Relaxed structures from a DFT study of the reaction O-H* + O-Zr(NMe2)3* → (O)2Zr(NMe2)2* + HNMe2 (later ligand exchange; following O-H* + Zr(NMe2)4 → O-Zr(NMe2)3* + HNMe2; the grafted Zr is bonded to one O of the surface) on amorphous SiO2 with 4.1 OH per nm²

They can include metastable forms and reference structures, such as a clean host or a free molecule. Learned potentials proposed many of the starting structures, and made any amorphous part.

A slab (C6H29N3O60Si29Zr), relaxed in r2SCAN+rVV10 with the first 34 atoms held:
128
Lattice="12.0481 0 0 -0.1842 12.0409 0 0 0 27.5" pbc="T T F"
H 6.495 8.504 6
H 1.397 2.37 6.221
H 5.891 4.253 6.189
H 11.44 11.547 6.235
O 0.269 11.591 6.618
O 0.771 2.226 6.933
O 8.161 3.645 7.092
H 10.633 4.226 7.212
Si 6.606 3.958 7.436
Si 6.571 8.685 7.449
Si 0.771 0.764 7.654
O 7.192 10.182 7.743
H 2.94 4.14 7.884
Si 9.444 3.98 8.027
O 5.941 2.668 8.148
O 7.549 7.546 8.092
O 5.076 8.57 8.086
O 2.237 0.405 8.21
O 6.488 5.182 8.481
O 9.145 0.083 8.704
O 11.695 0.874 8.784
O 9.067 5.368 8.81
O 3.884 10.753 8.875
O 9.703 2.679 8.951
Si 7.654 6.183 8.968
Si 7.948 10.878 9
Si 3.326 0.06 9.347
Si 10.2 1.178 9.301
Si 4.285 9.267 9.312
O 8.806 9.659 9.647
O 2.968 8.441 9.835
O 6.863 11.426 10.101
O 5.329 9.28 10.562
O 2.308 11.819 10.685
Si 3.021 4.294 9.329
O 3.019 5.89 9.457
O 4.47 1.165 9.66
Si 5.368 2.514 9.67
O 4.39 3.749 9.99
O 1.814 3.587 10.151
O 7.33 6.409 10.543
Si 2.847 7.019 10.567
O 6.53 2.622 10.81
O 10.358 1.091 10.9
Si 9.191 9.473 11.218
O 1.396 6.781 11.258
O 11.733 3.275 11.537
O 10.678 9.992 11.504
O 4.124 7.033 11.58
Si 1.299 3.306 11.662
O 9 7.96 11.719
Si 7.107 11.496 11.705
O 9.052 3.186 11.753
Si 10.456 2.364 11.905
Si 4.957 8.403 11.91
O 7.981 0.863 12.021
Si 7.623 2.434 11.999
Si 7.656 7.083 11.971
Si 2.006 0.279 12.141
O 8.168 10.358 12.104
O 1.948 1.913 12.22
O 0.33 11.78 12.362
O 6.402 7.995 12.482
O 1.685 4.572 12.636
Si 1.162 6.12 12.726
O 5.858 11.36 12.727
Si 11.433 10.565 12.81
O 3.978 9.262 12.859
O 7.929 6.078 13.205
O 11.701 6.141 13.331
O 2.752 11.616 13.272
O 10.72 1.837 13.4
O 0.236 9.31 13.364
O 7.175 2.763 13.516
O 1.96 7.166 13.694
H 4.854 5.664 13.885
O 10.386 11.214 13.889
Si 3.367 10.276 13.963
Si 1.169 8.435 14.368
Si 5.934 11.346 14.38
Si 10.325 0.696 14.465
H 5.062 4.009 14.472
H 3.467 4.76 14.524
C 4.539 4.957 14.668
H 8.032 10.646 14.656
O 8.757 0.881 14.793
Si 8.178 6.551 14.759
O 9.711 7.082 14.83
O 6.219 0.8 14.943
Si 7.443 1.87 14.889
Si 11.214 6.532 14.858
O 2.287 9.479 14.886
O 7.138 10.364 14.882
O 4.566 10.714 14.938
H 7.165 8.593 15.079
O 7.161 7.648 15.315
O 0.149 7.728 15.416
H 4.467 7.471 15.543
H 8.376 4.429 15.639
O 11.283 0.961 15.74
O 11.209 5.229 15.815
O 7.944 5.293 15.766
H -0.065 4.67 15.901
N 4.828 5.445 15.999
O 7.513 2.839 16.125
H 3.103 6.618 16.294
C 4.201 6.708 16.289
H 3.317 1.645 16.416
H 11.226 0.386 16.504
H 3.057 3.397 16.605
Zr 6.11 4.212 16.982
C 3.441 2.502 17.099
H 4.514 7.072 17.27
H 5.273 0.619 17.5
N 4.827 2.69 17.463
H 7.278 6.747 17.812
H 2.815 2.306 17.982
C 5.363 1.519 18.127
H 6.425 1.651 18.357
N 6.629 4.995 18.795
C 7.246 6.31 18.813
H 4.84 1.318 19.073
H 8.276 6.276 19.198
H 6.677 7.002 19.451
H 6.008 3.468 20.087
C 6.494 4.443 20.123
H 7.472 4.321 20.613
H 5.889 5.097 20.768

A slab (C6H29N3O60Si29Zr), relaxed in r2SCAN+rVV10 with the first 34 atoms held:
128
Lattice="12.0481 0 0 -0.1842 12.0409 0 0 0 27.5" pbc="T T F"
H 6.495 8.504 6
H 1.397 2.37 6.221
H 5.891 4.253 6.189
H 11.44 11.547 6.235
O 0.269 11.591 6.618
O 0.771 2.226 6.933
O 8.161 3.645 7.092
H 10.633 4.226 7.212
Si 6.606 3.958 7.436
Si 6.571 8.685 7.449
Si 0.771 0.764 7.654
O 7.192 10.182 7.743
H 2.94 4.14 7.884
Si 9.444 3.98 8.027
O 5.941 2.668 8.148
O 7.549 7.546 8.092
O 5.076 8.57 8.086
O 2.237 0.405 8.21
O 6.488 5.182 8.481
O 9.145 0.083 8.704
O 11.695 0.874 8.784
O 9.067 5.368 8.81
O 3.884 10.753 8.875
O 9.703 2.679 8.951
Si 7.654 6.183 8.968
Si 7.948 10.878 9
Si 3.326 0.06 9.347
Si 10.2 1.178 9.301
Si 4.285 9.267 9.312
O 8.806 9.659 9.647
O 2.968 8.441 9.835
O 6.863 11.426 10.101
O 5.329 9.28 10.562
O 2.308 11.819 10.685
Si 3.021 4.294 9.329
O 3.019 5.891 9.454
O 4.47 1.165 9.66
Si 5.368 2.514 9.67
O 4.39 3.749 9.989
O 1.815 3.588 10.153
O 7.331 6.408 10.543
Si 2.848 7.018 10.566
O 6.53 2.622 10.811
O 10.358 1.091 10.901
Si 9.193 9.474 11.218
O 1.398 6.777 11.259
O 11.734 3.274 11.539
O 10.68 9.993 11.506
O 4.127 7.031 11.576
Si 1.301 3.305 11.665
O 9.002 7.96 11.716
Si 7.107 11.495 11.705
O 9.051 3.186 11.754
Si 10.456 2.365 11.905
Si 4.958 8.402 11.909
O 7.981 0.862 12.021
Si 7.623 2.433 12
Si 7.658 7.084 11.97
Si 2.009 0.277 12.142
O 8.17 10.359 12.103
O 1.949 1.911 12.22
O 0.333 11.776 12.368
O 6.404 7.997 12.479
O 1.685 4.569 12.64
Si 1.164 6.119 12.728
O 5.858 11.356 12.725
Si 11.433 10.563 12.815
O 3.977 9.258 12.858
O 7.934 6.085 13.207
O 11.702 6.138 13.331
O 2.756 11.614 13.272
O 10.719 1.837 13.4
O 0.231 9.306 13.372
O 7.174 2.76 13.517
O 1.961 7.166 13.694
H 4.952 5.89 13.921
O 10.387 11.215 13.894
Si 3.368 10.272 13.963
H 5.239 4.203 14.363
H 3.602 4.86 14.432
Si 1.17 8.432 14.372
Si 5.936 11.339 14.378
Si 10.324 0.697 14.466
C 4.658 5.099 14.626
H 8.036 10.628 14.624
O 8.756 0.882 14.795
Si 8.18 6.569 14.758
O 9.712 7.108 14.822
O 6.216 0.793 14.942
Si 7.437 1.864 14.888
Si 11.207 6.537 14.854
O 2.286 9.479 14.887
O 7.144 10.36 14.874
O 4.57 10.704 14.938
H 7.158 8.599 15.087
O 7.153 7.653 15.314
O 0.155 7.716 15.421
H 8.452 4.465 15.61
O 11.279 0.973 15.743
H 4.461 7.528 15.727
O 11.174 5.228 15.806
O 7.975 5.296 15.759
H 11.93 4.641 15.873
N 4.887 5.484 16
O 7.5 2.828 16.129
H 3.094 6.553 16.301
H 3.134 1.847 16.411
C 4.186 6.684 16.376
H 11.216 0.406 16.512
H 3.001 3.616 16.536
Zr 6.141 4.216 16.972
C 3.318 2.715 17.064
N 4.709 2.822 17.431
H 4.427 6.958 17.404
H 5.04 0.729 17.54
H 2.675 2.592 17.95
C 5.164 1.642 18.141
H 8.572 5.575 18.229
H 6.226 1.725 18.397
N 6.642 4.965 18.814
H 4.61 1.501 19.081
C 7.931 5.557 19.113
H 7.824 6.593 19.466
H 4.845 4.442 19.761
H 8.459 4.998 19.9
C 5.802 4.911 19.994
H 5.601 5.919 20.386
H 6.277 4.338 20.804

A slab (C6H29N3O60Si29Zr), relaxed in r2SCAN+rVV10 with the first 34 atoms held:
128
Lattice="12.0481 0 0 -0.1842 12.0409 0 0 0 27.5" pbc="T T F"
H 6.495 8.504 6
H 1.397 2.37 6.221
H 5.891 4.253 6.189
H 11.44 11.547 6.235
O 0.269 11.591 6.618
O 0.771 2.226 6.933
O 8.161 3.645 7.092
H 10.633 4.226 7.212
Si 6.606 3.958 7.436
Si 6.571 8.685 7.449
Si 0.771 0.764 7.654
O 7.192 10.182 7.743
H 2.94 4.14 7.884
Si 9.444 3.98 8.027
O 5.941 2.668 8.148
O 7.549 7.546 8.092
O 5.076 8.57 8.086
O 2.237 0.405 8.21
O 6.488 5.182 8.481
O 9.145 0.083 8.704
O 11.695 0.874 8.784
O 9.067 5.368 8.81
O 3.884 10.753 8.875
O 9.703 2.679 8.951
Si 7.654 6.183 8.968
Si 7.948 10.878 9
Si 3.326 0.06 9.347
Si 10.2 1.178 9.301
Si 4.285 9.267 9.312
O 8.806 9.659 9.647
O 2.968 8.441 9.835
O 6.863 11.426 10.101
O 5.329 9.28 10.562
O 2.308 11.819 10.685
Si 3.005 4.29 9.33
O 2.986 5.886 9.461
O 4.473 1.167 9.665
Si 5.368 2.522 9.681
O 4.382 3.754 9.985
O 1.804 3.569 10.152
O 7.317 6.446 10.524
Si 2.845 7.018 10.574
O 10.326 1.077 10.904
O 6.504 2.649 10.863
Si 9.219 9.494 11.208
O 1.408 6.784 11.293
O 10.712 10.003 11.47
O 11.735 3.233 11.567
O 4.144 7.017 11.562
Si 1.305 3.288 11.672
O 9.016 7.985 11.712
Si 7.1 11.475 11.706
O 9.039 3.17 11.774
Si 10.442 2.34 11.919
Si 7.662 7.122 11.941
Si 4.954 8.397 11.906
Si 2.024 0.273 12.148
O 7.902 0.863 12.07
Si 7.604 2.441 12.052
O 8.218 10.393 12.098
O 1.974 1.905 12.228
O 0.341 11.789 12.366
O 6.409 8.016 12.484
O 1.694 4.553 12.637
Si 1.163 6.094 12.75
O 5.853 11.238 12.709
O 3.934 9.223 12.843
Si 11.468 10.547 12.788
O 7.968 6.072 13.113
O 11.69 6.104 13.334
O 0.274 9.282 13.304
O 2.761 11.595 13.276
O 10.677 1.799 13.416
O 7.256 2.765 13.62
O 1.944 7.131 13.739
O 10.434 11.162 13.896
Si 3.344 10.235 13.961
H 4.342 5.372 14.262
Si 1.146 8.416 14.368
Si 5.929 11.236 14.36
Si 10.326 0.631 14.469
H 3.657 2.998 14.662
H 7.664 4.292 14.728
Si 8.163 6.409 14.703
H 8.025 10.601 14.711
O 8.749 0.741 14.79
O 6.2 0.709 14.872
Si 7.448 1.738 14.937
Si 11.27 6.448 14.897
O 9.709 6.813 14.944
O 2.258 9.463 14.894
O 7.136 10.27 14.885
O 4.562 10.624 14.933
H 7.219 8.472 15.113
O 7.191 7.52 15.313
O 7.789 4.984 15.403
C 4.39 5.476 15.359
O 0.08 7.756 15.396
H 5.122 6.256 15.585
O 11.26 0.954 15.749
C 3.748 3.204 15.74
H 11.327 4.352 15.743
H 3.404 5.836 15.689
O 11.67 5.237 15.887
N 4.74 4.225 15.998
H 2.751 3.507 16.098
H 4.01 2.265 16.233
O 7.504 2.554 16.273
H 11.18 0.427 16.545
Zr 6.399 4.042 17.198
H 5.554 1.198 17.566
H 8.353 7.365 17.785
H 9.108 5.77 17.963
H 5.86 7.526 17.958
N 7.022 5.76 18.117
H 4.947 6.051 18.316
C 8.292 6.405 18.32
C 5.894 6.576 18.512
C 5.429 1.504 18.608
N 5.795 2.893 18.793
H 4.382 1.317 18.889
H 6.055 0.838 19.222
H 8.478 6.612 19.384
H 5.908 6.808 19.588
C 5.693 3.276 20.184
H 5.984 4.319 20.318
H 4.667 3.154 20.563
H 6.345 2.659 20.821

A slab (C6H29N3O60Si29Zr), relaxed in r2SCAN+rVV10 with the first 34 atoms held:
128
Lattice="12.0481 0 0 -0.1842 12.0409 0 0 0 27.5" pbc="T T F"
H 6.495 8.504 6
H 1.397 2.37 6.221
H 5.891 4.253 6.189
H 11.44 11.547 6.236
O 0.269 11.59 6.618
O 0.771 2.226 6.933
O 8.161 3.645 7.092
H 10.634 4.226 7.212
Si 6.606 3.958 7.436
Si 6.571 8.685 7.449
Si 0.771 0.764 7.654
O 7.192 10.182 7.744
H 2.94 4.14 7.884
Si 9.444 3.98 8.027
O 5.941 2.668 8.148
O 7.549 7.546 8.092
O 5.076 8.57 8.086
O 2.237 0.405 8.21
O 6.488 5.182 8.481
O 9.145 0.083 8.704
O 11.695 0.874 8.784
O 9.067 5.368 8.81
O 3.884 10.753 8.875
O 9.703 2.679 8.951
Si 7.654 6.183 8.968
Si 7.948 10.878 9
Si 3.326 0.06 9.346
Si 10.2 1.178 9.301
Si 4.285 9.267 9.312
O 8.806 9.659 9.647
O 2.968 8.441 9.835
O 6.863 11.426 10.101
O 5.329 9.28 10.562
O 2.308 11.819 10.685
Si 3.017 4.294 9.328
O 3.021 5.89 9.456
O 4.472 1.163 9.66
Si 5.367 2.513 9.669
O 4.384 3.744 9.991
O 1.804 3.59 10.145
O 7.316 6.419 10.534
Si 2.854 7.018 10.567
O 6.528 2.616 10.811
O 10.345 1.094 10.903
Si 9.195 9.47 11.215
O 1.407 6.786 11.263
O 11.724 3.275 11.54
O 10.681 9.991 11.498
O 4.134 7.029 11.577
Si 1.291 3.31 11.657
O 8.998 7.956 11.712
Si 7.106 11.488 11.706
O 9.037 3.179 11.774
Si 10.447 2.362 11.915
Si 4.961 8.401 11.911
Si 7.607 2.432 12.013
Si 7.654 7.079 11.964
Si 2.003 0.279 12.139
O 7.961 0.858 12.05
O 8.173 10.355 12.102
O 1.943 1.915 12.213
O 0.327 11.785 12.368
O 6.405 7.991 12.496
O 1.689 4.573 12.629
Si 1.17 6.123 12.729
O 5.862 11.32 12.727
O 3.969 9.259 12.85
Si 11.415 10.578 12.812
O 7.942 6.039 13.161
O 11.706 6.154 13.315
O 2.755 11.622 13.271
O 10.72 1.836 13.408
O 0.223 9.323 13.369
O 7.124 2.764 13.522
O 1.962 7.173 13.701
O 10.343 11.23 13.86
Si 3.365 10.275 13.956
Si 1.164 8.449 14.36
Si 5.953 11.274 14.378
Si 10.318 0.696 14.487
H 2.753 3.219 14.539
H 8.011 10.391 14.508
Si 8.275 6.427 14.716
O 9.725 7.17 14.736
Si 11.215 6.559 14.837
O 8.77 0.995 14.852
Si 7.383 1.864 14.878
O 2.284 9.486 14.882
O 7.125 10.251 14.863
O 4.566 10.685 14.939
O 6.241 0.724 14.953
H 1.239 2.56 15.167
H 7.018 8.255 15.156
C 2.263 2.853 15.447
O 7.135 7.325 15.4
O 0.158 7.739 15.419
O 8.443 5.06 15.593
O 11.287 0.755 15.763
H 2.78 1.939 15.771
H 9.381 4.892 15.798
O 11.243 5.268 15.795
H 4.06 4.809 15.939
H 7.564 3.704 16.062
O 7.257 2.783 16.182
H 11.33 1.53 16.371
N 2.255 3.864 16.495
C 3.589 4.335 16.811
H 4.239 3.507 17.122
Zr 0.401 4.312 17.168
H 1.522 6.828 17.436
H 3.554 5.064 17.621
H 9.538 1.91 17.905
N 11.564 2.574 17.864
H 9.744 3.657 17.89
H 1.201 1.359 18.174
H 11.707 0.509 18.338
C 10.172 2.724 18.279
C 0.175 1.457 18.532
C 1.251 6.762 18.497
H 0.578 7.604 18.705
N 0.63 5.484 18.796
H 2.174 6.906 19.075
H 10.077 2.752 19.373
H 0.199 1.61 19.619
C 0.267 5.337 20.186
H 11.859 4.361 20.36
H 11.598 6.109 20.498
H 1.145 5.422 20.84

A slab (C6H29N3O60Si29Zr), relaxed in r2SCAN+rVV10 with the first 34 atoms held:
128
Lattice="12.0481 0 0 -0.1842 12.0409 0 0 0 27.5" pbc="T T F"
H 6.495 8.504 6
H 1.397 2.37 6.221
H 5.891 4.253 6.189
H 11.44 11.547 6.236
O 0.269 11.59 6.618
O 0.771 2.226 6.933
O 8.161 3.645 7.092
H 10.634 4.226 7.212
Si 6.606 3.958 7.436
Si 6.571 8.685 7.449
Si 0.771 0.764 7.654
O 7.192 10.182 7.744
H 2.94 4.14 7.884
Si 9.444 3.98 8.027
O 5.941 2.668 8.148
O 7.549 7.546 8.092
O 5.076 8.57 8.086
O 2.237 0.405 8.21
O 6.488 5.182 8.481
O 9.145 0.083 8.704
O 11.695 0.874 8.784
O 9.067 5.368 8.81
O 3.884 10.753 8.875
O 9.703 2.679 8.951
Si 7.654 6.183 8.968
Si 7.948 10.878 9
Si 3.326 0.06 9.346
Si 10.2 1.178 9.301
Si 4.285 9.267 9.312
O 8.806 9.659 9.647
O 2.968 8.441 9.835
O 6.863 11.426 10.101
O 5.329 9.28 10.562
O 2.308 11.819 10.685
Si 3.018 4.295 9.328
O 3.026 5.891 9.455
O 4.472 1.162 9.66
Si 5.367 2.512 9.67
O 4.383 3.743 9.991
O 1.803 3.596 10.146
O 7.315 6.42 10.534
Si 2.856 7.018 10.567
O 6.527 2.616 10.812
O 10.346 1.094 10.902
Si 9.195 9.469 11.214
O 1.409 6.783 11.263
O 11.723 3.277 11.54
O 10.681 9.992 11.496
O 4.135 7.029 11.578
Si 1.289 3.312 11.657
O 8.998 7.956 11.712
Si 7.106 11.489 11.706
O 9.037 3.18 11.776
Si 10.447 2.362 11.916
Si 4.961 8.402 11.912
O 7.963 0.858 12.049
Si 7.607 2.432 12.014
Si 7.654 7.079 11.964
Si 2.003 0.281 12.138
O 8.173 10.354 12.102
O 1.943 1.916 12.208
O 0.326 11.787 12.366
O 6.405 7.992 12.497
O 1.687 4.572 12.634
Si 1.171 6.123 12.73
O 5.863 11.322 12.728
O 3.97 9.261 12.85
Si 11.416 10.579 12.809
O 7.941 6.037 13.159
O 11.705 6.16 13.311
O 2.754 11.625 13.271
O 10.722 1.836 13.408
O 0.227 9.325 13.362
O 7.123 2.761 13.523
O 1.962 7.172 13.703
O 10.344 11.228 13.859
Si 3.365 10.277 13.956
Si 1.165 8.452 14.357
Si 5.954 11.274 14.379
Si 10.32 0.695 14.486
H 2.743 3.132 14.487
H 8.007 10.382 14.499
Si 8.276 6.422 14.715
O 9.722 7.171 14.734
O 8.771 0.992 14.848
Si 11.214 6.564 14.833
Si 7.385 1.862 14.88
O 2.284 9.488 14.882
O 7.124 10.249 14.863
O 4.566 10.687 14.939
O 6.242 0.723 14.958
H 1.275 2.475 15.216
H 7.013 8.243 15.161
C 2.296 2.822 15.437
O 7.132 7.313 15.403
O 0.154 7.746 15.415
O 8.452 5.053 15.588
H 4.037 4.866 15.695
O 11.288 0.752 15.762
H 2.858 1.955 15.81
H 9.391 4.891 15.796
O 11.248 5.272 15.79
H 7.575 3.701 16.064
O 7.264 2.781 16.184
H 11.349 1.535 16.36
N 2.291 3.913 16.403
C 3.62 4.449 16.621
H 4.31 3.669 16.968
Zr 0.449 4.328 17.132
H 3.596 5.24 17.371
H 1.605 6.831 17.371
N 11.624 2.586 17.836
H 9.618 1.873 17.933
H 9.78 3.625 17.891
H 1.295 1.41 18.119
H 11.824 0.525 18.304
C 10.238 2.709 18.282
C 1.339 6.779 18.435
C 0.272 1.485 18.493
H 0.685 7.636 18.639
N 0.692 5.516 18.746
H 2.268 6.907 19.007
H 10.168 2.747 19.377
H 0.311 1.636 19.58
C 0.327 5.392 20.137
H 11.893 4.429 20.32
H 11.679 6.185 20.444
H 1.208 5.458 20.789

A slab (C4H22N2O60Si29Zr), relaxed in r2SCAN+rVV10 with the first 34 atoms held:
118
Lattice="12.0481 0 0 -0.1842 12.0409 0 0 0 27.5" pbc="T T F"
H 6.495 8.504 6
H 1.397 2.37 6.221
H 5.891 4.253 6.189
H 11.44 11.547 6.236
O 0.269 11.59 6.618
O 0.771 2.226 6.933
O 8.161 3.645 7.092
H 10.634 4.226 7.212
Si 6.606 3.958 7.436
Si 6.571 8.685 7.449
Si 0.771 0.764 7.654
O 7.192 10.182 7.744
H 2.94 4.14 7.884
Si 9.444 3.98 8.027
O 5.941 2.668 8.148
O 7.549 7.546 8.092
O 5.076 8.57 8.086
O 2.237 0.405 8.21
O 6.488 5.182 8.481
O 9.145 0.083 8.704
O 11.695 0.874 8.784
O 9.067 5.368 8.81
O 3.884 10.753 8.875
O 9.703 2.679 8.951
Si 7.654 6.183 8.968
Si 7.948 10.878 9
Si 3.326 0.06 9.346
Si 10.2 1.178 9.301
Si 4.285 9.267 9.312
O 8.806 9.659 9.647
O 2.968 8.441 9.835
O 6.863 11.426 10.101
O 5.329 9.28 10.562
O 2.308 11.819 10.685
Si 3.025 4.294 9.319
O 3.047 5.891 9.421
O 4.468 1.164 9.658
Si 5.361 2.513 9.665
O 4.386 3.747 9.99
O 1.816 3.582 10.133
O 7.322 6.412 10.537
Si 2.86 7.007 10.541
O 6.514 2.617 10.806
O 10.342 1.105 10.902
O 1.399 6.744 11.195
Si 9.172 9.487 11.236
O 11.723 3.298 11.495
Si 1.291 3.301 11.64
O 4.13 7.016 11.562
O 10.627 10.038 11.615
O 9.011 3.21 11.72
O 8.989 7.966 11.715
Si 7.083 11.503 11.709
Si 10.428 2.41 11.866
Si 4.956 8.388 11.904
O 7.95 0.872 12.045
Si 7.597 2.446 11.999
Si 7.654 7.077 11.967
Si 1.992 0.259 12.141
O 8.131 10.357 12.113
O 1.916 1.898 12.208
O 0.324 11.759 12.393
O 6.397 7.98 12.491
O 1.702 4.558 12.613
Si 1.161 6.106 12.67
O 5.827 11.35 12.72
O 3.969 9.238 12.852
Si 11.385 10.61 12.926
O 7.944 6.049 13.175
O 11.695 6.112 13.24
O 2.735 11.583 13.269
O 10.674 1.933 13.375
O 7.121 2.794 13.507
O 0.115 9.322 13.524
O 1.938 7.184 13.616
Si 3.342 10.234 13.96
O 10.423 11.362 14.025
Si 1.127 8.384 14.39
Si 5.909 11.308 14.372
Si 10.309 0.86 14.538
H 3.301 2.313 14.568
Si 8.266 6.464 14.728
H 8.006 10.572 14.656
O 8.722 1.006 14.828
Si 11.226 6.394 14.798
O 9.768 7.085 14.764
O 6.183 0.768 14.93
Si 7.345 1.891 14.866
O 2.265 9.428 14.88
O 7.102 10.319 14.875
O 4.538 10.684 14.935
H 3.053 4.775 15.129
H 7.089 8.381 15.102
H 2.264 1.159 15.427
O 0.203 7.529 15.426
O 7.178 7.452 15.363
C 2.804 2.102 15.524
O 11.186 4.99 15.589
O 8.32 5.12 15.657
O 11.182 1.361 15.785
N 1.895 3.172 15.886
H 9.244 4.91 15.875
H 7.477 3.744 16.057
C 2.569 4.451 16.059
O 7.234 2.802 16.174
Zr 11.968 3.178 16.23
H 3.586 1.974 16.282
H 1.86 5.234 16.356
H 3.338 4.389 16.839
H 9.76 3.07 17.711
N 11.8 3.325 18.223
C 10.397 3.256 18.592
H 1.673 3.564 19
H 10.045 4.188 19.052
H 10.198 2.427 19.284
C 0.639 3.523 19.343
H 0.413 4.459 19.873
H 0.553 2.704 20.069

A slab (C4H22N2O60Si29Zr), relaxed in r2SCAN+rVV10 with the first 34 atoms held:
118
Lattice="12.0481 0 0 -0.1842 12.0409 0 0 0 27.5" pbc="T T F"
H 6.495 8.504 6
H 1.397 2.37 6.221
H 5.891 4.253 6.189
H 11.44 11.547 6.236
O 0.269 11.59 6.618
O 0.771 2.226 6.933
O 8.161 3.645 7.092
H 10.634 4.226 7.212
Si 6.606 3.958 7.436
Si 6.571 8.685 7.449
Si 0.771 0.764 7.654
O 7.192 10.182 7.744
H 2.94 4.14 7.884
Si 9.444 3.98 8.027
O 5.941 2.668 8.148
O 7.549 7.546 8.092
O 5.076 8.57 8.086
O 2.237 0.405 8.21
O 6.488 5.182 8.481
O 9.145 0.083 8.704
O 11.695 0.874 8.784
O 9.067 5.368 8.81
O 3.884 10.753 8.875
O 9.703 2.679 8.951
Si 7.654 6.183 8.968
Si 7.948 10.878 9
Si 3.326 0.06 9.346
Si 10.2 1.178 9.301
Si 4.285 9.267 9.312
O 8.806 9.659 9.647
O 2.968 8.441 9.835
O 6.863 11.426 10.101
O 5.329 9.28 10.562
O 2.308 11.819 10.685
Si 3.025 4.294 9.319
O 3.049 5.891 9.42
O 4.468 1.164 9.657
Si 5.361 2.513 9.665
O 4.387 3.747 9.99
O 1.816 3.583 10.133
O 7.322 6.413 10.537
Si 2.86 7.007 10.54
O 6.514 2.616 10.805
O 10.341 1.105 10.902
O 1.399 6.743 11.194
Si 9.172 9.487 11.236
O 11.722 3.297 11.494
Si 1.291 3.301 11.64
O 4.131 7.016 11.561
O 10.626 10.04 11.615
O 9.011 3.21 11.72
O 8.99 7.966 11.715
Si 7.083 11.503 11.709
Si 10.428 2.409 11.867
Si 4.957 8.388 11.904
O 7.951 0.871 12.046
Si 7.597 2.445 11.999
Si 7.654 7.077 11.967
Si 1.991 0.26 12.141
O 8.13 10.357 12.113
O 1.917 1.899 12.208
O 0.323 11.76 12.393
O 6.397 7.979 12.491
O 1.7 4.559 12.614
Si 1.16 6.107 12.668
O 5.827 11.349 12.72
O 3.969 9.237 12.852
Si 11.385 10.612 12.926
O 7.945 6.048 13.173
O 11.694 6.115 13.238
O 2.734 11.582 13.268
O 10.674 1.935 13.376
O 7.119 2.793 13.507
O 0.114 9.323 13.524
O 1.938 7.186 13.614
Si 3.341 10.234 13.96
O 10.423 11.364 14.024
Si 1.126 8.386 14.389
Si 5.908 11.307 14.372
Si 10.309 0.862 14.539
H 3.32 2.24 14.584
Si 8.268 6.456 14.728
H 8.004 10.573 14.666
O 8.722 1.008 14.829
Si 11.228 6.393 14.798
O 9.768 7.081 14.768
O 6.184 0.766 14.93
Si 7.343 1.89 14.867
O 2.265 9.428 14.88
O 7.099 10.316 14.876
O 4.537 10.684 14.934
H 3.08 4.726 15.048
H 7.082 8.365 15.104
O 7.177 7.438 15.368
O 0.203 7.53 15.426
H 2.265 1.127 15.472
C 2.814 2.068 15.541
O 11.194 4.988 15.587
O 8.327 5.108 15.651
O 11.183 1.362 15.786
N 1.912 3.158 15.859
H 9.252 4.9 15.868
C 2.599 4.436 15.99
H 7.478 3.741 16.059
O 7.224 2.801 16.174
Zr 11.988 3.176 16.213
H 3.588 1.958 16.31
H 1.898 5.233 16.267
H 3.371 4.391 16.767
H 9.808 3.124 17.766
N 11.869 3.326 18.21
C 10.478 3.285 18.625
H 1.771 3.507 18.927
H 10.165 4.222 19.106
H 10.284 2.456 19.317
C 0.748 3.488 19.304
H 0.563 4.423 19.85
H 0.664 2.662 20.023
